Relaxed structures: amorphous Mg59.5Si40.5 oxide

A learned potential made each cell by melting and quenching, and set its density. DFT then relaxed only the atoms.

A cell of the glass (Mg20O48Si14), relaxed in r2SCAN:
82
Lattice="10.011 0 0 0 10.011 0 0 0 10.011" pbc="T T T"
Si 8.552 9.394 0.425
O 1.674 4.446 0.506
O 5.646 3.502 0.566
O 4.296 8.523 0.723
Mg 7.25 4.687 0.894
Mg 4.916 0.346 1.005
O 6.39 6.74 0.974
O 3.844 5.921 1.056
O 3.143 1.275 1.173
O 9.11 3.871 1.324
Si 0.859 7.758 1.349
O 9.944 9.179 1.3
Si 4.836 7.153 1.419
Si 0.419 4.795 1.49
O 9.987 6.382 1.516
O 7.391 9.323 1.578
Mg 2.958 4.478 2.046
O 6.012 1.184 2.491
Mg 5.472 2.997 2.495
O 1.656 8.135 2.685
Si 2.841 1.471 2.767
Mg 9.576 2.508 2.802
O 1.175 4.448 2.897
Si 7.155 0.168 2.982
O 1.222 1.44 3.018
O 6.752 4.391 2.951
O 4.917 7.344 3.023
O 3.59 2.929 3.062
Mg 0.344 9.649 3.283
O 8.585 0.867 3.401
O 3.515 0.241 3.623
Mg 3.306 8.267 3.647
O 9.004 3.656 4.246
Si 7.664 4.507 4.269
O 6.743 9.325 4.295
Mg 6.28 7.388 4.443
O 8.011 6.144 4.526
O 9.36 8.558 4.646
Mg 0.705 4.438 4.741
O 0.653 6.306 5.177
Si 9.274 7.093 5.315
Mg 8.42 0.145 5.465
Mg 4.151 0.391 5.491
O 3.542 7.62 5.471
O 6.79 3.983 5.585
O 4.818 2.21 5.966
O 2.407 0.812 6.257
O 1.669 3.889 6.31
O 5.874 6.725 6.288
Si 6.261 2.689 6.48
Mg 2.053 6.808 6.499
O 7.272 1.407 6.675
O 9.845 0.593 6.807
Mg 3.039 2.613 6.824
O 8.724 7.091 6.832
Si 4.621 7.646 6.757
O 4.939 9.256 6.855
O 9.052 4.101 7.124
Mg 7.472 5.466 7.122
Si 1.326 0.069 7.223
O 1.266 8.444 7.228
Si 0.594 4.155 7.56
Mg 9.007 1.932 7.973
O 6.157 3.371 7.97
O 3.64 7.075 7.981
O 1.106 5.65 8.056
Mg 6.342 9.997 8.078
Mg 0.012 7.335 8.337
O 0.717 2.859 8.535
O 1.916 0.348 8.743
O 3.645 3.1 8.713
O 6.265 8.194 8.748
O 7.492 5.65 9.075
Mg 2.991 8.714 9.134
Si 5.179 2.796 9.192
O 5.394 1.183 9.294
O 8.379 0.563 9.392
Mg 2.647 5.821 9.398
Si 7.099 7.132 9.534
Mg 2.145 2.104 9.651
O 8.583 7.909 9.7
O 1.582 7.568 9.937

A cell of the glass (Mg20O46Si13), relaxed in r2SCAN:
79
Lattice="9.87 0 0 0 9.87 0 0 0 9.87" pbc="T T T"
O 7.518 7.865 0.013
O 6.102 5.203 0.097
O 5.925 0.234 0.294
O 2.577 3.701 0.327
O 0.375 0.297 0.521
O 3.499 6.791 0.494
Mg 7.917 6.121 0.672
Mg 0.778 4.992 0.884
O 9.632 6.944 1.344
O 2.911 0.504 1.439
O 5.537 3.03 1.549
O 9.808 3.291 1.511
Mg 6.761 1.497 1.632
Mg 3.588 2.557 1.594
Si 5.912 4.601 1.607
Si 1.321 0.305 1.849
Si 3.324 6.332 2.002
O 7.338 5.035 2.246
O 4.674 5.362 2.416
O 1.996 5.481 2.373
O 8.256 8.843 2.54
Si 9.52 7.817 2.687
O 1.035 8.749 2.708
Si 9.531 2.598 2.944
Mg 4.398 9.217 2.88
O 0.719 1.339 2.955
O 6.051 0.405 3.142
O 8 2.142 3.172
O 3.432 7.495 3.158
O 3.052 2.79 3.4
O 5.978 7.801 3.616
Si 7.012 9.01 3.618
Mg 8.411 5.175 3.852
Mg 2.05 4.36 3.968
O 0.043 3.726 4.111
O 9.357 6.988 4.058
Mg 5.115 6.162 4.226
O 3.251 0.195 4.279
Mg 2.157 8.467 4.349
Si 3.276 1.792 4.669
Mg 6.63 1.497 4.842
O 6.755 5.25 4.912
O 7.641 9.462 5.029
O 3.447 5.35 5.168
O 4.731 2.148 5.298
O 2.049 2.144 5.697
Mg 8.886 8.154 5.795
O 1.137 8.473 6.032
Mg 0.245 3.195 6.187
Si 7.26 5.294 6.434
O 1.164 5.048 6.457
Si 2.728 5.377 6.601
O 6.765 1.906 6.82
O 8.469 4.222 6.779
O 8.032 6.696 6.778
O 9.377 1.332 6.878
Mg 5.084 2.955 7.043
Mg 1.433 0.913 7.072
O 2.952 6.854 7.317
O 6.056 4.828 7.434
Si 1.803 8.049 7.493
Si 7.971 1.312 7.688
O 3.387 4.3 7.671
Mg 9.6 5.768 7.686
O 2.435 9.405 8.082
O 7.732 9.622 8.178
O 1.322 2.572 8.266
O 0.561 7.479 8.348
O 5.246 8.324 8.511
O 3.963 2.015 8.578
Si 2.782 3.124 8.713
Mg 7.493 4.04 8.752
Mg 4.792 6.42 8.921
O 8.056 2.183 9.095
Mg 4.011 0.055 9.205
Si 6.569 8.953 9.191
O 9.099 5.019 9.399
Mg 0.029 2.238 9.739
Mg 9.401 8.458 9.691

A cell of the glass (Mg20O48Si14), relaxed in r2SCAN:
82
Lattice="10.011 0 0 0 10.011 0 0 0 10.011" pbc="T T T"
Si 1.398 0 0.073
Mg 4.486 0.309 0.147
Si 6.273 8.313 0.154
Mg 9.289 7.122 0.414
Mg 4.198 3.523 0.605
O 7.797 8.55 0.6
O 3.831 5.544 0.71
Mg 0.774 2.94 0.848
O 2.772 9.543 0.771
Si 2.214 5.692 1.129
O 0.646 0.952 1.177
O 4.848 1.862 1.342
O 5.202 8.688 1.253
O 7.408 1.055 1.541
Si 8.033 4.401 1.499
O 6.617 3.657 1.908
O 1.89 4.4 2.026
O 8.328 5.88 2.031
Si 6.267 2.036 2.096
O 9.228 3.431 2.068
O 2.33 7.021 2.119
O 9.972 8.248 2.053
Mg 3.665 8.557 2.323
Mg 8.357 9.477 2.384
Si 1.085 7.687 3.011
Mg 0.979 0.714 3.206
Mg 0.518 4.439 3.419
O 6.089 1.849 3.719
O 1.913 8.944 3.706
O 7.577 8.369 3.767
Mg 9.003 2.381 3.916
Mg 8.043 6.379 3.871
O 9.188 0.477 3.997
O 1.044 2.562 4.006
O 0.551 6.493 3.979
O 4.742 8.725 4.021
O 6.03 6.464 4.238
Si 6.144 8.077 4.489
O 8.87 4.168 4.699
O 3.641 1.168 4.903
Si 5.021 2.056 4.953
O 4.386 3.569 5.003
Mg 3.264 9.288 5.146
Mg 4.71 5.45 5.163
Mg 2.464 2.739 5.293
Mg 8.57 9.397 5.541
O 8.328 6.35 5.846
O 2.996 6.59 5.785
Mg 1.01 6.769 5.888
O 6.6 8.638 6.017
Si 8.947 4.895 6.154
O 5.843 1.681 6.298
O 0.321 8.448 6.558
O 0.463 5.071 6.68
O 5.309 6.342 6.88
O 3.909 8.767 6.932
Si 3.902 7.158 7.015
O 2.349 3.001 7.202
Mg 5.525 9.911 7.165
O 8.035 4.149 7.299
Mg 7.142 7.008 7.268
O 8.598 9.878 7.745
Mg 5.707 2.8 7.912
Si 9.583 8.619 8.001
Mg 1.283 4.448 8.368
O 8.75 7.283 8.421
Si 2.719 2.102 8.476
O 3.42 6.585 8.479
O 4.251 1.549 8.551
O 1.745 0.833 8.717
Si 8.37 3.491 8.778
O 7.321 2.279 8.895
O 5.064 4.335 8.941
O 9.913 3.174 9.03
O 6.019 9.494 9.028
Si 4.649 5.844 9.281
O 0.459 8.829 9.412
Mg 7.778 0.482 9.5
O 5.941 6.84 9.485
O 2.484 3.133 9.74
O 8 4.621 9.898
O 1.104 5.837 9.987

A cell of the glass (Mg20O46Si13), relaxed in r2SCAN:
79
Lattice="9.87 0 0 0 9.87 0 0 0 9.87" pbc="T T T"
O 7.29 4.911 0.115
Si 5.677 7.819 0.118
O 9.363 6.656 0.337
O 1.865 8.072 0.416
O 5.109 6.399 0.668
O 1.83 5.536 0.948
O 3.819 1.269 1.115
Si 0.993 6.879 1.051
O 6.72 8.598 1.073
O 5.021 3.824 1.218
Si 8.775 1.066 1.442
Mg 3.653 5.296 1.392
Mg 3.206 9.21 1.42
Mg 0.868 3.904 1.551
O 9.319 9.376 1.686
O 0.164 2.019 1.754
Mg 6.486 5.232 1.896
Si 4.214 2.613 1.961
O 2.736 3.335 2.217
O 7.442 1.239 2.281
O 0.606 7.237 2.587
O 4.449 8.572 2.834
Mg 6.262 9.558 2.754
O 7.724 4.099 2.92
Mg 1.715 1.65 2.954
Si 0.271 8.766 3.032
O 1.666 9.593 3.115
O 3.715 5.889 3.267
O 4.938 2.285 3.367
O 0.544 4.465 3.426
O 6.244 6.711 3.435
Si 4.676 7.163 3.642
Mg 6.984 2.361 3.782
Si 8.922 4.25 4.005
Mg 2.455 4.403 4.04
O 9.157 8.635 4.298
Mg 7.871 7.072 4.51
O 2.268 2.364 4.637
O 6.669 0.23 4.69
O 8.848 2.85 4.874
O 8.454 5.336 5.105
Mg 4.141 2.506 5.223
O 4.349 7.518 5.222
Mg 0.71 2.419 5.727
Mg 3.403 9.152 5.684
O 6.221 2.593 5.75
O 3.549 4.339 5.851
Si 6.133 0.963 6.009
Mg 8.675 9.275 6.237
O 4.53 0.761 6.285
Mg 4.522 5.971 6.344
O 7.515 7.642 6.312
O 0.36 0.689 6.448
Mg 7.673 3.934 6.392
O 1.348 3.677 7.176
O 6.193 5.395 7.195
O 2.282 8.837 7.216
O 7.154 0.521 7.258
Si 2.819 4.319 7.382
Si 7.273 6.605 7.49
Si 1.043 9.789 7.725
O 3.078 5.904 7.762
O 8.346 2.777 7.853
O 8.614 5.744 7.908
O 9.643 8.887 8.201
O 3.729 3.451 8.417
Si 7.405 1.636 8.492
Mg 0.386 2.641 8.562
Mg 2.872 7.636 8.644
O 1.692 1.077 8.703
O 6.792 7.532 8.756
Mg 3.859 1.491 8.927
O 5.944 2.09 8.935
Mg 5.619 4.061 9.152
Si 8.76 5.253 9.469
O 4.391 8.685 9.485
O 8.35 0.963 9.692
O 9.807 4.088 9.745
Mg 8.469 8.544 9.765

A cell of the glass (Mg20O48Si14), relaxed in r2SCAN:
82
Lattice="10.011 0 0 0 10.011 0 0 0 10.011" pbc="T T T"
Mg 4.006 6.661 0.092
O 3.608 3.38 0.183
Mg 8.98 3.926 0.175
Si 4.037 9.558 0.36
O 2.174 5.827 0.499
O 8.486 1.9 0.733
O 4.866 0.898 0.872
O 5.418 5.635 0.965
O 0.351 7.815 1.101
Si 4.463 2.479 1.214
O 5.988 3.171 1.204
O 0.722 0.569 1.343
O 0.522 3.338 1.315
Mg 7.027 0.599 1.397
O 3.379 8.646 1.523
Mg 2.271 4.079 1.638
Si 9.846 1.884 1.697
Mg 8.585 7.174 1.847
Si 6.31 4.685 1.894
O 7.922 4.923 1.851
O 7.552 8.784 2.224
Mg 1.377 8.955 2.458
O 3.714 2.649 2.606
O 9.308 2.148 3.215
O 6.301 0.665 3.352
O 5.753 4.708 3.42
O 2.098 7.198 3.398
Mg 3.947 7.989 3.407
Mg 9.144 4.228 3.482
O 9.376 6.57 3.602
Si 6.949 9.203 3.692
O 1.103 4.735 4.017
Mg 4.555 1.493 4.088
Si 0.925 6.387 4.171
O 5.814 8.137 4.202
O 0.989 9.957 4.162
O 3.629 9.671 4.262
Mg 9.374 0.907 4.731
O 8.152 9.259 4.821
Si 6.212 4.332 4.928
Si 2.322 0.287 5.005
O 7.814 4.293 5.034
O 2.779 1.847 5.11
O 5.591 2.846 5.309
Mg 1.827 3.484 5.419
Mg 8.76 7.4 5.552
O 0.728 6.983 5.67
O 0.071 2.394 6.039
O 5.54 5.355 5.991
Mg 5.172 8.743 6.034
O 3.79 7.308 6.375
O 2.939 4.742 6.487
O 2.216 9.723 6.52
O 5.045 0.667 6.595
Si 5.758 2.098 6.818
Si 4.151 5.787 6.756
Mg 8.405 3.916 6.919
Mg 1.943 7.842 6.88
O 8.529 6.146 7.126
O 7.307 2.185 7.216
O 6.477 8.302 7.378
Mg 3.302 0.974 7.57
Si 0.445 2.099 7.618
O 1.999 2.412 7.828
O 4.879 2.875 7.941
O 9.988 0.654 8.208
Mg 3.123 3.858 8.314
O 9.518 3.167 8.413
O 4.34 5.613 8.398
Si 8.245 6.109 8.687
Mg 8.223 1.362 8.789
O 1.412 7.737 8.777
Si 6.588 8.562 8.922
O 7.457 4.707 8.958
O 2.984 0.066 9.297
Mg 5.587 4.299 9.259
O 7.582 7.354 9.529
Mg 1.027 9.663 9.546
O 7.118 9.964 9.481
O 9.653 5.836 9.591
O 5.077 8.43 9.698
Si 0.957 6.789 10.006

A cell of the glass (Mg20O48Si14), relaxed in r2SCAN:
82
Lattice="10.011 0 0 0 10.011 0 0 0 10.011" pbc="T T T"
Mg 3.973 8.835 0.082
Mg 3.34 2.446 0.266
Mg 5.922 3.563 0.582
O 3.994 4.183 1.125
Si 6.327 0.452 1.219
O 9.904 3.853 1.231
O 1.134 6.819 1.243
O 5.319 1.783 1.326
O 5.484 9.118 1.434
O 8.129 6.27 1.514
O 2.394 1.827 1.924
O 2.833 9.104 1.892
Mg 9.92 5.631 2.237
O 7.519 0.568 2.326
O 6.043 4.792 2.384
O 3.922 6.415 2.444
Si 2.225 0.368 2.635
Mg 0.464 2.469 2.566
Si 4.351 4.881 2.559
Si 7.274 5.836 2.824
Mg 2.2 7.413 2.78
Mg 5.041 8.031 3.021
O 0.686 0.281 3.107
Mg 4.462 2.076 3.206
O 8.721 2.578 3.537
Si 7.617 1.402 3.714
O 3.82 3.909 3.732
O 8.406 5.028 3.701
O 6.64 7.054 3.656
O 0.471 7.026 3.815
O 3.219 0.631 3.999
Mg 9.439 9.046 3.961
O 6.187 2.022 4.109
O 0.75 3.696 4.178
O 3.225 7.949 4.408
Si 9.18 3.897 4.715
O 5.344 9.305 4.7
O 8.213 0.346 4.797
Si 3.759 9.374 4.983
Mg 2.414 3.536 5.304
Si 0.017 6.808 5.394
Mg 6.747 8.066 5.447
O 8.814 7.875 5.524
O 9.652 5.264 5.826
Mg 6.194 2.474 5.961
O 8.354 3.145 5.971
Mg 3.306 6.936 6.188
O 4.081 2.499 6.373
O 1.256 7.132 6.426
Mg 8.686 1.195 6.511
O 3.25 4.966 6.54
O 3.133 9.481 6.457
O 5.255 7.124 6.57
O 5.928 4.213 6.743
O 1.246 3.14 7.009
Si 4.394 3.947 7.146
O 0.387 0.612 7.256
O 6.862 1.179 7.288
Mg 3.61 0.976 7.534
Mg 0.988 5.086 7.516
Mg 7.689 4.475 7.593
Mg 1.086 8.804 7.641
O 6.709 8.669 7.94
Si 0.966 1.933 8.051
Si 5.887 7.217 8.054
O 7.076 6.179 8.338
Si 6.378 0.173 8.446
O 9.408 4.86 8.749
O 4.807 0.257 8.837
O 4.331 3.772 8.77
O 2.325 1.58 8.85
O 1.994 5.847 9.016
O 9.944 7.632 8.964
O 9.805 2.29 9.119
O 2.273 8.438 9.231
O 4.797 7.127 9.254
Mg 3.751 5.496 9.633
Mg 8.488 6.549 9.577
O 7.565 3.529 9.714
Si 1.325 7.19 9.683
O 7.163 0.454 9.837
Si 9.175 3.627 9.807
